Relaxed structures from a DFT study of the aqueous cleavage of the Si-O bond of Si(OSi(OH)3)2(OH)-OSi(OH)3 (a cluster model of SiO2) by F⁻; 3 further explicit waters

They can include metastable forms and fragments. Learned potentials proposed many of the starting structures.

The reactants' complex (1 F, 16 H, 16 O and 4 Si atoms, charge -1, singlet), relaxed in B3LYP-D4 in a continuum of water:
37
pbc="F F F"
O 0.007 0.641 1.924
Si -1.35 1.204 1.182
O -2.604 0.788 2.158
O -1.25 2.798 0.979
O -1.499 0.449 -0.258
Si -0.63 -0.329 -1.404
O -1.41 -0.273 -2.819
O -0.446 -1.884 -0.972
Si 0.176 -2.812 0.227
O 1.774 -3.009 0.068
O -0.122 -2.117 1.682
O -0.597 -4.24 0.035
O 0.833 0.367 -1.508
Si 2.06 1.336 -1.052
O 3.445 0.952 -1.827
O 2.329 1.113 0.556
O 1.75 2.871 -1.455
F -0.677 3.575 -1.339
O 3.495 -1.325 1.191
O -1.818 2.32 -3.325
O -2.572 -1.986 2.684
H 0.086 -0.343 1.972
H -3.49 1.131 1.962
H -1.035 3.147 0.048
H -1.604 0.661 -3.12
H 2.411 -2.374 0.505
H -1.051 -2.163 2.053
H -0.33 -4.988 0.59
H 3.885 0.117 -1.608
H 1.536 1.025 1.139
H 0.79 3.187 -1.427
H -1.387 2.642 -4.13
H 3.511 -1.42 2.155
H -1.387 2.823 -2.578
H 3.14 -0.42 1.028
H -3.235 -2.437 2.137
H -2.737 -1.028 2.546

The products' complex (1 F, 16 H, 16 O and 4 Si atoms, charge -1, singlet), relaxed in B3LYP-D4 in a continuum of water:
37
pbc="F F F"
O 1.707 2.071 -2.456
Si 1.392 2.011 -0.866
O 2.136 0.746 -0.112
O 1.983 3.379 -0.22
O -0.214 1.882 -0.611
Si -1.501 1.193 0.113
O -2.289 0.195 -0.82
O -1.023 0.52 1.52
Si 0.005 -0.026 2.649
O 0.111 -1.646 2.542
O 1.459 0.719 2.508
O -0.465 0.403 4.155
O -0.712 -1.338 -2.077
Si 0.101 -2.428 -1.196
O 0.419 -3.785 -2.053
O -0.684 -2.754 0.202
O 1.582 -1.795 -0.845
F -2.434 2.441 0.562
O 1.543 3.528 2.45
O -3.186 -1.989 0.358
O 0.493 0.235 -3.962
H 1.253 1.409 -3.049
H 1.948 -0.177 -0.417
H 1.838 3.511 0.754
H -1.38 -0.701 -1.599
H -0.15 -2.085 1.693
H 1.856 0.69 1.601
H -1.258 -0.008 4.529
H -0.306 -4.397 -2.25
H -1.672 -2.563 0.259
H 2.271 -2.372 -0.484
H 1.481 2.567 2.643
H 0.657 3.877 2.634
H -3.805 -2.444 -0.232
H -2.975 -1.115 -0.091
H 0.034 -0.362 -3.32
H -0.214 0.608 -4.51

An intermediate (1 F, 16 H, 16 O and 4 Si atoms, charge -1, singlet), relaxed in B3LYP-D4 in a continuum of water:
37
pbc="F F F"
O 2.089 0.815 -2.829
Si 1.715 0.961 -1.247
O 2.093 -0.404 -0.394
O 2.641 2.156 -0.642
O 0.137 1.297 -1.081
Si -1.286 0.656 -0.515
O -2.736 0.886 -1.314
O -1.171 -0.125 0.947
Si -0.404 -0.463 2.317
O -0.872 0.467 3.571
O -0.853 -2.019 2.62
O 1.221 -0.313 2.161
O -1.043 -0.88 -1.418
Si -0.89 -2.448 -1.097
O -1.44 -3.364 -2.342
O -1.722 -3.05 0.17
O 0.742 -2.659 -0.877
F -1.631 2.164 0.301
O -0.091 -0.363 -3.965
O -0.485 2.997 2.554
O 2.184 2.397 2.027
H 1.363 0.423 -3.38
H 1.676 -1.265 -0.65
H 2.521 2.327 0.331
H -2.933 0.158 -1.919
H -0.766 1.437 3.412
H -0.4 -2.542 3.297
H 1.61 -0.435 1.257
H -1.194 -3.107 -3.243
H -1.456 -2.769 1.073
H 1.088 -3.525 -0.615
H -0.681 0.238 -4.445
H -0.538 -0.526 -3.101
H -0.871 3.814 2.904
H -0.948 2.816 1.702
H 2.029 1.455 2.24
H 1.3 2.796 2.192

A reactant or product on its own (10 H, 13 O and 4 Si atoms, singlet), relaxed in B3LYP-D4 in a continuum of water:
27
pbc="F F F"
O -2.618 0.255 -0.659
Si -1.614 1.1 -1.651
O -2.492 2.291 -2.328
O -0.96 0.195 -2.828
O -0.476 1.691 -0.649
Si 0.79 1.401 0.327
O 1.569 2.771 0.706
O 1.781 0.346 -0.412
Si 2.101 -1.19 -0.841
O 3.571 -1.328 -1.524
O 2.015 -2.19 0.434
O 0.99 -1.519 -2.007
O 0.267 0.775 1.727
Si -0.716 -0.277 2.486
O -0.092 -1.75 2.104
O -2.259 -0.089 2.021
O -0.628 -0.115 4.102
H -3.347 -0.261 -1.034
H -2.12 2.798 -3.066
H -0.255 -0.455 -2.589
H 2.009 3.285 0.012
H 4.362 -1.338 -0.964
H 1.265 -2.086 1.068
H 0.954 -2.401 -2.408
H -0.553 -2.557 2.381
H -2.454 0.027 1.059
H -1.088 0.621 4.533

A reactant or product on its own (1 F, 7 H, 9 O and 3 Si atoms, singlet), relaxed in B3LYP-D4 in a continuum of water:
20
pbc="F F F"
O -0.215 0.243 2.253
Si 1.052 -0.55 1.574
O 2.195 -0.772 2.702
O 0.625 -1.988 0.941
O 1.559 0.46 0.393
Si 1.23 1.155 -1.027
O 2.188 0.666 -2.232
F 1.411 2.733 -0.815
O -0.296 0.868 -1.464
Si -1.752 0.29 -0.998
O -2.912 0.663 -2.068
O -1.479 -1.326 -0.846
O -2.242 0.97 0.394
H -0.656 -0.15 3.022
H 2.956 -1.347 2.528
H -0.086 -1.967 0.264
H 3.151 0.766 -2.174
H -2.839 0.363 -2.987
H -2.228 -1.906 -0.632
H -1.66 0.829 1.171
